Relaxed structures from a DFT study of the reaction O-H* + AlEt3 → O-AlEt2* + C2H6 (first ligand exchange) on α-cristobalite SiO2(101) with 4.9 single silanols per nm²

They can include metastable forms and reference structures, such as a clean host or a free molecule. Learned potentials proposed many of the starting structures, and made any amorphous part.

A slab (AlC6H31O64Si32), relaxed in r2SCAN+rVV10 with the first 40 atoms held:
134
Lattice="12.8567 0 0 -2.0524 12.6918 0 0 0 25" pbc="T T F"
H 7.08 2.814 6
H 3.353 5.987 6
H -0.375 9.16 6
H 8.755 12.333 6
H 1.73 0.184 6.474
H 10.859 3.357 6.474
H 7.132 6.53 6.474
H 3.405 9.703 6.474
O 5.86 1.102 7.332
O 2.133 4.275 7.332
O 11.262 7.448 7.332
O 7.535 10.621 7.332
Si 6.589 2.542 7.355
Si 2.862 5.715 7.355
Si -0.866 8.888 7.355
Si 8.264 12.061 7.355
Si 2.254 0.295 7.843
O 9.267 0.518 7.774
Si 11.383 3.467 7.843
O 5.539 3.691 7.774
Si 7.656 6.64 7.843
O 1.812 6.864 7.774
Si 3.929 9.813 7.843
O 10.941 10.037 7.774
O 0 2.816 7.898
O 9.129 5.989 7.898
O 5.402 9.162 7.898
O 1.675 12.335 7.898
Si 5.232 0.017 8.345
O 2.383 1.84 8.29
Si 1.505 3.19 8.345
O 11.512 5.013 8.29
Si 10.634 6.363 8.345
O 7.785 8.186 8.29
Si 6.907 9.536 8.345
O 4.058 11.358 8.29
O 7.806 2.577 8.414
O 4.078 5.75 8.414
O 0.351 8.923 8.414
O 9.481 12.096 8.414
Si 9.108 1.721 8.851
O 10.408 2.677 8.864
Si 5.379 4.895 8.855
O 6.682 5.848 8.863
Si 1.649 8.066 8.853
O 2.953 9.02 8.864
Si 10.775 11.236 8.851
O -0.774 12.187 8.865
O 5.225 0.62 9.849
O 1.527 3.819 9.828
O 10.661 7.002 9.823
O 6.962 10.183 9.815
O 10.53 10.656 10.337
O 8.928 1.153 10.354
O 5.197 4.353 10.366
O 1.452 7.5 10.354
O 0.112 2.118 11.246
O 9.233 5.307 11.23
O 5.487 8.481 11.169
Si 6.28 9.891 11.235
Si 4.576 0.386 11.311
Si 0.869 3.55 11.273
Si 9.999 6.735 11.265
O 1.696 11.687 11.302
O -0.168 4.744 11.61
O 8.962 7.922 11.608
O 5.238 11.085 11.557
O 3.617 1.623 11.693
Si 9.42 1.35 11.886
Si 5.676 4.558 11.902
Si 1.925 7.686 11.892
Si 11.038 10.818 11.866
O -0.356 10.159 12.015
O 10.887 0.736 12.128
O 7.146 3.939 12.135
O 3.412 7.097 12.108
O 9.509 2.905 12.299
O 5.795 6.121 12.311
Si 4.951 7.493 12.345
O 2.026 9.243 12.316
O -1.666 12.375 12.269
O 5.769 0.344 12.413
Si 12.442 1.079 12.385
O 2.025 3.589 12.398
Si 8.695 4.296 12.384
O 11.163 6.757 12.387
O 7.412 9.907 12.383
Si 1.153 10.604 12.382
Si -0.384 5.878 12.749
Si 5.069 12.217 12.688
O 8.361 0.537 12.808
Si 3.362 2.776 12.81
O 4.622 3.788 12.847
O 0.897 6.863 12.831
Si 8.731 9.042 12.759
O 10 10.04 12.834
O -0.19 1.758 13.846
O 8.917 5.007 13.835
O 5.146 8.291 13.764
O 1.285 11.311 13.831
H 4.935 10.417 14.058
O 4.944 11.39 14.124
H 0.696 1.676 14.226
H 9.81 4.939 14.201
O -0.743 5.176 14.173
H 6.018 8.206 14.177
O 8.371 8.315 14.168
O 3.011 2.162 14.264
H 8.7 7.419 14.302
H -0.334 4.327 14.371
H 6.725 2.179 14.512
H 1.54 10.792 14.601
H 7.76 11.601 14.569
H 3.687 1.671 14.756
H 4.934 0.45 15.032
H 2.975 9.565 15.285
H 5.458 2.99 15.418
C 6.202 2.188 15.473
C 7.846 11.643 15.659
C 5.618 0.809 15.818
H 9.015 0.914 15.847
H 8.877 11.939 15.879
H 7.724 10.62 16.027
Al 4.925 12.05 16.011
H 6.939 2.493 16.221
C 2.943 9.835 16.348
C 6.807 12.601 16.261
H 2.163 10.593 16.492
H 5.017 0.874 16.734
H 5.058 9.565 16.689
C 4.306 10.353 16.831
H 2.605 8.937 16.875
H 9.054 0.019 17.337
H 4.263 10.493 17.919

A slab (AlC6H31O64Si32), relaxed in r2SCAN+rVV10 with the first 40 atoms held:
134
Lattice="12.8567 0 0 -2.0524 12.6918 0 0 0 25" pbc="T T F"
H 7.08 2.814 6
H 3.353 5.987 6
H -0.375 9.16 6
H 8.755 12.333 6
H 1.73 0.184 6.474
H 10.859 3.357 6.474
H 7.132 6.53 6.474
H 3.405 9.703 6.474
O 5.86 1.102 7.332
O 2.133 4.275 7.332
O 11.262 7.448 7.332
O 7.535 10.621 7.332
Si 6.589 2.542 7.355
Si 2.862 5.715 7.355
Si -0.866 8.888 7.355
Si 8.264 12.061 7.355
Si 2.254 0.295 7.843
O 9.267 0.518 7.774
Si 11.383 3.467 7.843
O 5.539 3.691 7.774
Si 7.656 6.64 7.843
O 1.812 6.864 7.774
Si 3.929 9.813 7.843
O 10.941 10.037 7.774
O 0 2.816 7.898
O 9.129 5.989 7.898
O 5.402 9.162 7.898
O 1.675 12.335 7.898
Si 5.232 0.017 8.345
O 2.383 1.84 8.29
Si 1.505 3.19 8.345
O 11.512 5.013 8.29
Si 10.634 6.363 8.345
O 7.785 8.186 8.29
Si 6.907 9.536 8.345
O 4.058 11.358 8.29
O 7.806 2.577 8.414
O 4.078 5.75 8.414
O 0.351 8.923 8.414
O 9.481 12.096 8.414
Si 9.108 1.72 8.853
O 10.408 2.676 8.865
Si 5.379 4.895 8.856
O 6.682 5.848 8.863
Si 1.649 8.066 8.853
O 2.953 9.021 8.864
Si 10.775 11.236 8.851
O -0.774 12.188 8.865
O 5.213 0.626 9.847
O 1.525 3.834 9.82
O 10.663 7 9.824
O 6.971 10.184 9.814
O 10.533 10.655 10.336
O 8.929 1.152 10.359
O 5.197 4.356 10.37
O 1.457 7.499 10.354
O 0.128 2.125 11.239
O 9.239 5.304 11.236
O 5.494 8.484 11.166
Si 6.288 9.894 11.234
Si 4.581 0.4 11.318
Si 0.868 3.566 11.264
Si 10.001 6.734 11.265
O 1.708 11.698 11.33
O -0.178 4.751 11.604
O 8.964 7.924 11.601
O 5.249 11.09 11.55
O 3.621 1.631 11.715
Si 9.426 1.342 11.891
Si 5.678 4.563 11.906
Si 1.93 7.687 11.891
Si 11.045 10.821 11.862
O -0.348 10.163 12.01
O 10.901 0.746 12.125
O 7.147 3.943 12.139
O 3.419 7.101 12.109
O 9.5 2.897 12.309
O 5.801 6.127 12.314
Si 4.958 7.499 12.344
O 2.032 9.244 12.313
O -1.657 12.379 12.26
O 5.796 0.372 12.397
Si 12.457 1.087 12.378
O 2.033 3.624 12.377
Si 8.697 4.294 12.39
O 11.164 6.765 12.39
O 7.418 9.909 12.386
Si 1.158 10.603 12.397
Si -0.384 5.883 12.747
Si 5.073 12.215 12.688
O 8.389 0.507 12.823
Si 3.354 2.8 12.814
O 0.902 6.862 12.828
Si 8.738 9.043 12.754
O 10.005 10.044 12.831
O 4.626 3.797 12.858
O -0.168 1.765 13.839
O 8.921 5.005 13.84
O 5.158 8.307 13.759
O 1.276 11.285 13.857
H 4.946 10.385 13.99
O 4.881 11.354 14.1
H 0.729 1.717 14.197
H 9.817 4.942 14.201
O -0.743 5.179 14.17
H 6.029 8.22 14.174
O 8.386 8.313 14.163
O 2.96 2.215 14.269
H 8.716 7.417 14.298
H -0.325 4.335 14.373
H 1.554 10.762 14.617
H 6.96 1.945 14.661
H 4.839 0.536 14.78
H 3.621 1.71 14.773
H 7.33 10.972 15.232
H 5.672 2.94 15.317
H 3.016 9.615 15.319
C 6.264 2.036 15.5
C 5.421 0.767 15.684
Al 4.339 11.75 15.984
H 6.697 9.721 16.292
C 3.157 10.163 16.266
C 7.095 10.741 16.276
H 6.873 2.228 16.387
H 4.696 0.903 16.498
H 2.156 10.518 16.56
H 8.6 0.066 16.818
H 8.049 10.708 16.811
C 6.105 11.755 16.867
H 4.594 8.71 17.033
C 3.639 9.154 17.321
H 2.936 8.331 17.479
H 5.981 11.554 17.939
H 3.797 9.636 18.289

A slab (AlC6H31O64Si32), relaxed in r2SCAN+rVV10 with the first 40 atoms held:
134
Lattice="12.8567 0 0 -2.0524 12.6918 0 0 0 25" pbc="T T F"
H 7.08 2.814 6
H 3.353 5.987 6
H -0.375 9.16 6
H 8.755 12.333 6
H 1.73 0.184 6.474
H 10.859 3.357 6.474
H 7.132 6.53 6.474
H 3.405 9.703 6.474
O 5.86 1.102 7.332
O 2.133 4.275 7.332
O 11.262 7.448 7.332
O 7.535 10.621 7.332
Si 6.589 2.542 7.355
Si 2.862 5.715 7.355
Si -0.866 8.888 7.355
Si 8.264 12.061 7.355
Si 2.254 0.295 7.843
O 9.267 0.518 7.774
Si 11.383 3.467 7.843
O 5.539 3.691 7.774
Si 7.656 6.64 7.843
O 1.812 6.864 7.774
Si 3.929 9.813 7.843
O 10.941 10.037 7.774
O 0 2.816 7.898
O 9.129 5.989 7.898
O 5.402 9.162 7.898
O 1.675 12.335 7.898
Si 5.232 0.017 8.345
O 2.383 1.84 8.29
Si 1.505 3.19 8.345
O 11.512 5.013 8.29
Si 10.634 6.363 8.345
O 7.785 8.186 8.29
Si 6.907 9.536 8.345
O 4.058 11.358 8.29
O 7.806 2.577 8.414
O 4.078 5.75 8.414
O 0.351 8.923 8.414
O 9.481 12.096 8.414
Si 5.381 4.894 8.847
Si 1.651 8.062 8.849
Si 10.78 11.239 8.848
Si 9.102 1.717 8.852
O 10.407 2.67 8.864
O 6.68 5.852 8.862
O 2.948 9.025 8.865
O -0.771 12.192 8.865
O 5.23 0.657 9.825
O 1.536 3.816 9.832
O 10.643 7.006 9.827
O 6.931 10.195 9.817
O 8.877 1.125 10.337
O 5.218 4.309 10.341
O 1.471 7.46 10.337
O 10.601 10.659 10.345
O 5.474 8.547 11.229
Si 4.617 0.482 11.3
O 0.063 2.202 11.28
Si 0.882 3.596 11.288
O 9.269 5.348 11.311
Si 10.024 6.779 11.3
Si 6.272 9.953 11.265
O 1.8 11.743 11.375
O 3.607 1.687 11.642
O -0.122 4.818 11.612
O 5.258 11.161 11.618
O 9.008 7.983 11.659
Si 9.423 1.318 11.851
Si 5.741 4.553 11.855
Si 1.988 7.66 11.858
Si 11.091 10.891 11.868
O 10.888 0.664 11.995
O 7.193 3.902 12.1
O 3.464 7.059 12.083
O -0.292 10.261 12.098
O 9.571 2.881 12.213
O 5.884 6.125 12.187
O 2.103 9.242 12.188
O -1.622 12.453 12.234
Si 5.003 7.466 12.345
O 5.82 0.526 12.376
Si 12.401 1.109 12.357
O 2.041 3.609 12.417
Si 8.741 4.257 12.395
O 11.219 6.829 12.391
O 7.435 9.953 12.385
Si 1.252 10.59 12.351
Si 3.407 2.828 12.786
O 4.67 3.836 12.828
Si -0.341 5.938 12.764
O 0.96 6.899 12.839
Si 8.774 9.134 12.778
O 10.05 10.13 12.838
Si 5.044 12.299 12.751
O 8.406 0.547 12.853
O 12.541 1.768 13.832
O 5.192 8.112 13.826
O 8.916 4.834 13.898
O 1.455 11.107 13.925
H 9.819 4.916 14.23
O -0.703 5.23 14.181
H 6.066 8.026 14.227
O 8.439 8.514 14.238
H -0.617 8.818 14.198
H 2.375 11.317 14.174
O 4.587 11.619 14.161
O 3.207 2.168 14.251
H -0.269 4.395 14.39
H 0.087 1.202 14.511
H 5.03 10.822 14.47
H 3.972 2.106 14.826
H 9.163 8.209 14.795
H -1.758 11.917 14.944
H 1.597 0.39 15.251
C -0.348 8.91 15.257
H 0.401 8.128 15.431
H 3.244 9.53 15.587
Al 0.405 10.717 15.599
C -0.946 12.177 15.637
H 10.821 7.627 15.864
H 10.489 9.376 15.957
C 11.26 8.609 16.097
C 2.974 9.716 16.633
H 2.493 11.83 16.582
C 1.979 10.878 16.789
H 2.544 8.78 16.997
C -1.523 12.443 17.037
H 12.631 0.545 17.057
H -1.379 8.587 17.168
H 3.91 9.875 17.18
H 10.856 11.548 17.447
H 1.314 0.04 17.74
H 1.68 10.957 17.84

A slab (AlC6H31O64Si32), relaxed in r2SCAN+rVV10 with the first 40 atoms held:
134
Lattice="12.8567 0 0 -2.0524 12.6918 0 0 0 25" pbc="T T F"
H 7.08 2.814 6
H 3.353 5.987 6
H -0.375 9.16 6
H 8.755 12.333 6
H 1.73 0.184 6.474
H 10.859 3.357 6.474
H 7.132 6.53 6.474
H 3.405 9.703 6.474
O 5.86 1.102 7.332
O 2.133 4.275 7.332
O 11.262 7.448 7.332
O 7.535 10.621 7.332
Si 6.589 2.542 7.355
Si 2.862 5.715 7.355
Si -0.866 8.888 7.355
Si 8.264 12.061 7.355
Si 2.254 0.294 7.843
O 9.266 0.518 7.774
Si 11.383 3.467 7.843
O 5.539 3.691 7.774
Si 7.656 6.64 7.843
O 1.812 6.864 7.774
Si 3.929 9.813 7.843
O 10.942 10.037 7.774
O 0 2.816 7.898
O 9.129 5.989 7.898
O 5.402 9.162 7.898
O 1.675 12.335 7.898
Si 5.232 0.017 8.345
O 2.383 1.84 8.29
Si 1.505 3.19 8.345
O 11.512 5.013 8.29
Si 10.634 6.363 8.345
O 7.785 8.186 8.29
Si 6.907 9.536 8.345
O 4.058 11.358 8.29
O 7.806 2.577 8.414
O 4.078 5.75 8.414
O 0.351 8.923 8.414
O 9.48 12.096 8.414
Si 9.108 1.72 8.852
O 10.408 2.676 8.864
Si 5.379 4.895 8.855
O 6.682 5.848 8.863
Si 1.65 8.066 8.853
O 2.954 9.02 8.865
Si 10.775 11.236 8.852
O -0.775 12.188 8.865
O 5.226 0.62 9.848
O 1.527 3.82 9.828
O 10.66 7.003 9.823
O 6.962 10.185 9.814
O 10.531 10.654 10.337
O 8.93 1.151 10.354
O 5.197 4.354 10.367
O 1.454 7.502 10.355
O 0.11 2.122 11.249
O 9.232 5.31 11.233
O 5.491 8.481 11.168
Si 6.28 9.892 11.234
Si 4.577 0.388 11.311
Si 0.869 3.553 11.274
Si 9.999 6.736 11.265
O 1.695 11.69 11.303
O -0.165 4.749 11.611
O 8.964 7.925 11.61
O 5.237 11.085 11.556
O 3.62 1.626 11.69
Si 9.422 1.349 11.885
Si 5.676 4.559 11.903
Si 1.928 7.689 11.892
Si 11.039 10.819 11.864
O -0.355 10.159 12.014
O 10.888 0.737 12.131
O 7.145 3.939 12.135
O 3.414 7.1 12.109
O 9.508 2.905 12.297
O 5.796 6.122 12.312
Si 4.954 7.494 12.345
O 2.029 9.247 12.315
O -1.663 12.376 12.263
O 5.77 0.345 12.413
Si 12.443 1.079 12.386
O 2.027 3.592 12.398
Si 8.695 4.296 12.386
O 11.164 6.759 12.387
O 7.414 9.911 12.381
Si 1.153 10.606 12.383
Si 5.069 12.217 12.687
O 8.363 0.536 12.806
Si 3.363 2.777 12.809
O 4.622 3.79 12.848
Si -0.383 5.883 12.75
O 0.899 6.868 12.831
Si 8.731 9.046 12.759
O 10.001 10.043 12.834
O -0.185 1.752 13.848
O 8.917 5.002 13.837
O 5.149 8.296 13.763
O 1.282 11.312 13.833
H 4.933 10.42 14.061
O 4.945 11.393 14.125
H 0.703 1.674 14.222
H 9.809 4.933 14.204
O -0.744 5.185 14.175
H 6.021 8.211 14.177
O 8.366 8.323 14.169
O 3.009 2.16 14.262
H 8.706 7.432 14.315
H -0.314 4.352 14.393
H 6.713 2.183 14.493
H 1.543 10.795 14.602
H 7.76 11.546 14.586
H 3.685 1.666 14.752
H 4.931 0.453 15.042
H 2.992 9.574 15.302
H 5.458 2.996 15.413
C 6.203 2.195 15.461
C 7.861 11.653 15.67
C 5.625 0.817 15.818
H 9.016 0.925 15.765
H 8.891 11.974 15.858
Al 4.938 12.063 16.005
H 7.755 10.652 16.1
H 6.95 2.503 16.197
C 6.817 12.633 16.23
C 2.965 9.849 16.364
H 2.184 10.606 16.508
H 5.034 0.885 16.741
H 5.082 9.581 16.699
C 4.33 10.37 16.839
H 2.631 8.952 16.896
H 9.068 0.106 17.298
H 4.291 10.516 17.927

A slab (AlC4H25O64Si32), relaxed in r2SCAN+rVV10 with the first 40 atoms held:
126
Lattice="12.8567 0 0 -2.0524 12.6918 0 0 0 25" pbc="T T F"
H 7.08 2.814 6
H 3.353 5.987 6
H -0.375 9.16 6
H 8.755 12.333 6
H 1.73 0.184 6.474
H 10.859 3.357 6.474
H 7.132 6.53 6.474
H 3.405 9.703 6.474
O 5.86 1.102 7.332
O 2.133 4.275 7.332
O 11.262 7.448 7.332
O 7.535 10.621 7.332
Si 6.589 2.542 7.355
Si 2.862 5.715 7.355
Si -0.866 8.888 7.355
Si 8.264 12.061 7.355
Si 2.254 0.295 7.843
O 9.267 0.518 7.774
Si 11.383 3.467 7.843
O 5.539 3.691 7.774
Si 7.656 6.64 7.843
O 1.812 6.864 7.774
Si 3.929 9.813 7.843
O 10.941 10.037 7.774
O 0 2.816 7.898
O 9.129 5.989 7.898
O 5.402 9.162 7.898
O 1.675 12.335 7.898
Si 5.232 0.017 8.345
O 2.383 1.84 8.29
Si 1.505 3.19 8.345
O 11.512 5.013 8.29
Si 10.634 6.363 8.345
O 7.785 8.186 8.29
Si 6.907 9.536 8.345
O 4.058 11.358 8.29
O 7.806 2.577 8.414
O 4.078 5.75 8.414
O 0.351 8.923 8.414
O 9.481 12.096 8.414
Si 9.105 1.718 8.856
O 10.406 2.674 8.866
Si 5.378 4.895 8.855
O 6.682 5.848 8.863
Si 1.65 8.064 8.852
O 2.953 9.02 8.862
Si 10.782 11.237 8.856
O -0.777 12.198 8.861
O 5.219 0.668 9.824
O 1.508 3.837 9.819
O 10.64 7 9.827
O 6.959 10.19 9.813
O 1.46 7.473 10.341
O 8.909 1.147 10.361
O 5.193 4.352 10.368
O 10.613 10.656 10.355
O 0.022 2.205 11.248
O 5.461 8.52 11.177
Si 6.256 9.928 11.228
O 1.667 11.743 11.247
Si 4.524 0.447 11.264
Si 0.816 3.618 11.254
O 9.188 5.348 11.265
Si 9.966 6.772 11.269
O 5.219 11.135 11.524
O 3.563 1.689 11.629
O -0.193 4.838 11.573
O 8.945 7.983 11.592
Si 9.368 1.351 11.903
Si 5.644 4.577 11.909
Si 1.914 7.734 11.876
Si 11.067 10.885 11.898
O 3.391 7.134 12.146
O 10.84 0.763 12.174
O 7.108 3.964 12.183
O 2.036 9.304 12.192
O -0.331 10.286 12.207
O -1.695 12.461 12.237
O 9.448 2.912 12.294
O 5.765 6.143 12.295
O 5.726 0.442 12.366
Si 12.393 1.146 12.386
O 1.973 3.654 12.38
Si 8.662 4.317 12.409
O 11.121 6.813 12.4
Si 4.935 7.524 12.352
O 7.384 9.963 12.385
Si 1.226 10.692 12.428
Si -0.406 5.951 12.736
Si 8.719 9.11 12.738
Si 4.98 12.254 12.653
O 8.314 0.52 12.835
Si 3.301 2.819 12.766
O 0.863 6.947 12.823
O 9.981 10.113 12.825
O 4.578 3.809 12.852
O -0.214 1.815 13.849
O 5.184 8.307 13.772
O 1.605 11.332 13.829
O 8.913 4.994 13.868
O 4.586 11.387 14.039
O -0.752 5.22 14.15
H 6.07 8.204 14.149
H 4.927 10.473 14.07
H 0.693 1.766 14.184
O 2.908 2.164 14.196
H 9.823 4.958 14.194
O 8.356 8.397 14.156
H -0.319 4.381 14.342
H 8.769 7.55 14.355
H 3.561 1.656 14.692
H 2.738 8.245 14.798
H 5.381 1.336 15.084
Al 2.851 11.473 15.054
H 1.219 8.845 15.44
C 2.261 8.636 15.698
C 5.139 0.575 15.842
C 2.982 9.892 16.209
H 7.235 0.288 16.396
H 4.229 0.919 16.354
H 2.257 7.825 16.432
H 4.03 9.649 16.431
C 6.287 0.557 16.869
H 2.564 10.175 17.185
H 6.434 1.525 17.355
H 4.052 12.513 17.656

A slab (AlC4H25O64Si32), relaxed in r2SCAN+rVV10 with the first 40 atoms held:
126
Lattice="12.8567 0 0 -2.0524 12.6918 0 0 0 25" pbc="T T F"
H 7.08 2.814 6
H 3.353 5.987 6
H -0.375 9.16 6
H 8.755 12.333 6
H 1.73 0.184 6.474
H 10.859 3.357 6.474
H 7.132 6.53 6.474
H 3.405 9.703 6.474
O 5.86 1.102 7.332
O 2.133 4.275 7.332
O 11.262 7.448 7.332
O 7.535 10.621 7.332
Si 6.589 2.542 7.355
Si 2.862 5.715 7.355
Si -0.866 8.888 7.355
Si 8.264 12.061 7.355
Si 2.254 0.295 7.843
O 9.267 0.518 7.774
Si 11.383 3.467 7.843
O 5.539 3.691 7.774
Si 7.656 6.64 7.843
O 1.812 6.864 7.774
Si 3.929 9.813 7.843
O 10.941 10.037 7.774
O 0 2.816 7.898
O 9.129 5.989 7.898
O 5.402 9.162 7.898
O 1.675 12.335 7.898
Si 5.232 0.017 8.345
O 2.383 1.84 8.29
Si 1.505 3.19 8.345
O 11.512 5.013 8.29
Si 10.634 6.363 8.345
O 7.785 8.186 8.29
Si 6.907 9.536 8.345
O 4.058 11.358 8.29
O 7.806 2.577 8.414
O 4.078 5.75 8.414
O 0.351 8.923 8.414
O 9.481 12.096 8.414
Si 9.105 1.718 8.856
O 10.407 2.674 8.866
Si 5.378 4.895 8.855
O 6.682 5.848 8.863
Si 1.65 8.064 8.852
O 2.953 9.02 8.862
Si 10.782 11.237 8.856
O -0.777 12.198 8.861
O 5.227 0.663 9.825
O 1.508 3.836 9.82
O 10.64 6.999 9.827
O 6.954 10.191 9.813
O 1.459 7.476 10.342
O 8.91 1.147 10.361
O 5.191 4.353 10.368
O 10.611 10.657 10.355
O 0.02 2.204 11.248
O 5.457 8.52 11.178
Si 6.252 9.93 11.23
O 1.665 11.742 11.248
Si 4.524 0.446 11.261
Si 0.814 3.617 11.254
O 9.184 5.348 11.264
Si 9.962 6.772 11.268
O 5.214 11.136 11.529
O 3.562 1.692 11.607
O -0.196 4.837 11.573
O 8.942 7.984 11.59
Si 9.365 1.353 11.905
Si 5.639 4.576 11.911
Si 1.91 7.736 11.877
Si 11.064 10.885 11.899
O 3.387 7.136 12.147
O 10.836 0.766 12.179
O 7.104 3.965 12.184
O 2.032 9.305 12.197
O -0.334 10.288 12.208
O -1.7 12.461 12.239
O 9.444 2.914 12.295
O 5.758 6.143 12.298
O 5.718 0.444 12.373
Si 12.39 1.147 12.388
O 1.971 3.651 12.382
Si 8.658 4.319 12.409
O 11.117 6.811 12.4
Si 4.931 7.525 12.354
O 7.381 9.964 12.384
Si 1.222 10.694 12.431
Si -0.41 5.95 12.736
Si 8.716 9.109 12.737
Si 4.975 12.257 12.658
O 8.308 0.523 12.834
Si 3.299 2.81 12.754
O 4.573 3.804 12.85
O 0.858 6.946 12.822
O 9.977 10.112 12.824
O -0.213 1.818 13.85
O 5.181 8.31 13.772
O 1.599 11.338 13.832
O 8.909 4.999 13.867
O 4.58 11.393 14.045
O -0.755 5.217 14.149
H 6.067 8.207 14.15
H 4.923 10.479 14.076
H 0.698 1.773 14.176
O 2.91 2.128 14.173
H 9.82 4.963 14.192
O 8.352 8.394 14.154
H -0.329 4.373 14.336
H 8.759 7.543 14.347
H 3.53 1.527 14.603
H 2.71 8.197 14.763
Al 2.845 11.446 15.065
H 5.244 1.363 15.277
H 1.199 8.817 15.405
C 2.237 8.592 15.664
C 5.092 0.505 15.95
C 2.977 9.834 16.178
H 2.22 7.778 16.395
H 4.027 9.578 16.377
H 6.064 0.428 16.456
H 3.019 0.906 16.595
C 4.026 0.828 17.014
H 2.58 10.106 17.166
H 4.226 1.765 17.541
H 3.983 0.037 17.766

A slab (AlC4H25O64Si32), relaxed in r2SCAN+rVV10 with the first 40 atoms held:
126
Lattice="12.8567 0 0 -2.0524 12.6918 0 0 0 25" pbc="T T F"
H 7.08 2.814 6
H 3.353 5.987 6
H -0.375 9.16 6
H 8.755 12.333 6
H 1.73 0.184 6.474
H 10.859 3.357 6.474
H 7.132 6.53 6.474
H 3.405 9.703 6.474
O 5.86 1.102 7.332
O 2.133 4.275 7.332
O 11.262 7.448 7.332
O 7.535 10.621 7.332
Si 6.589 2.542 7.355
Si 2.862 5.715 7.355
Si -0.866 8.888 7.355
Si 8.264 12.061 7.355
Si 2.254 0.295 7.843
O 9.267 0.518 7.774
Si 11.383 3.467 7.843
O 5.539 3.691 7.774
Si 7.656 6.64 7.843
O 1.812 6.864 7.774
Si 3.929 9.813 7.843
O 10.941 10.037 7.774
O 0 2.816 7.898
O 9.129 5.989 7.898
O 5.402 9.162 7.898
O 1.675 12.335 7.898
Si 5.232 0.017 8.345
O 2.383 1.84 8.29
Si 1.505 3.19 8.345
O 11.512 5.013 8.29
Si 10.634 6.363 8.345
O 7.785 8.186 8.29
Si 6.907 9.536 8.345
O 4.058 11.358 8.29
O 7.806 2.577 8.414
O 4.078 5.75 8.414
O 0.351 8.923 8.414
O 9.481 12.096 8.414
Si 9.105 1.718 8.856
O 10.406 2.674 8.865
Si 5.378 4.894 8.855
O 6.681 5.848 8.863
Si 1.65 8.065 8.853
O 2.954 9.02 8.862
Si 10.782 11.237 8.855
O -0.777 12.198 8.861
O 5.229 0.666 9.824
O 1.507 3.836 9.82
O 10.64 6.999 9.827
O 6.953 10.193 9.813
O 1.462 7.484 10.348
O 8.91 1.143 10.36
O 5.192 4.345 10.365
O 10.607 10.654 10.352
O 5.462 8.518 11.177
Si 6.254 9.929 11.23
O 1.674 11.734 11.234
Si 4.527 0.442 11.259
O 0.017 2.211 11.254
Si 0.817 3.62 11.257
O 9.189 5.35 11.269
Si 9.966 6.774 11.271
O 5.215 11.133 11.533
O 3.56 1.683 11.61
O -0.185 4.846 11.577
O 8.947 7.986 11.593
Si 9.369 1.349 11.902
Si 5.644 4.567 11.906
Si 1.918 7.74 11.883
Si 11.066 10.886 11.893
O 3.394 7.137 12.15
O 10.84 0.759 12.175
O 7.109 3.957 12.178
O 2.037 9.307 12.218
O -0.331 10.284 12.193
O -1.692 12.462 12.227
O 9.452 2.911 12.287
O 5.763 6.135 12.287
O 5.72 0.442 12.372
Si 12.393 1.145 12.387
O 1.977 3.652 12.381
Si 8.662 4.314 12.408
O 11.124 6.816 12.4
Si 4.94 7.518 12.352
O 7.384 9.966 12.383
Si 1.222 10.698 12.423
Si -0.403 5.958 12.74
Si 8.72 9.114 12.738
Si 4.977 12.257 12.659
O 8.311 0.522 12.833
Si 3.302 2.805 12.755
O 4.579 3.796 12.847
O 0.867 6.953 12.832
O 9.982 10.117 12.824
O 5.201 8.294 13.771
O 1.584 11.364 13.818
O -0.212 1.803 13.854
O 8.91 4.985 13.87
O 4.581 11.396 14.049
H 6.088 8.19 14.145
H 4.93 10.485 14.083
H 0.698 1.76 14.18
O 2.909 2.129 14.175
H 9.82 4.95 14.197
O -0.754 5.229 14.153
O 8.355 8.404 14.157
H -0.302 4.406 14.366
H 8.785 7.57 14.372
H 3.515 1.508 14.598
Al 2.836 11.412 15.051
H 5.203 1.306 15.316
H 3.169 8.902 15.321
C 5.041 0.447 15.987
C 2.956 9.717 16.024
H 0.799 9.356 16.099
H 5.994 0.392 16.532
H 2.929 0.758 16.547
H 3.798 9.712 16.729
C 1.654 9.392 16.779
C 3.924 0.754 17.002
H 1.696 8.426 17.291
H 4.054 1.721 17.496
H 1.425 10.146 17.537
H 1.846 12.685 17.784
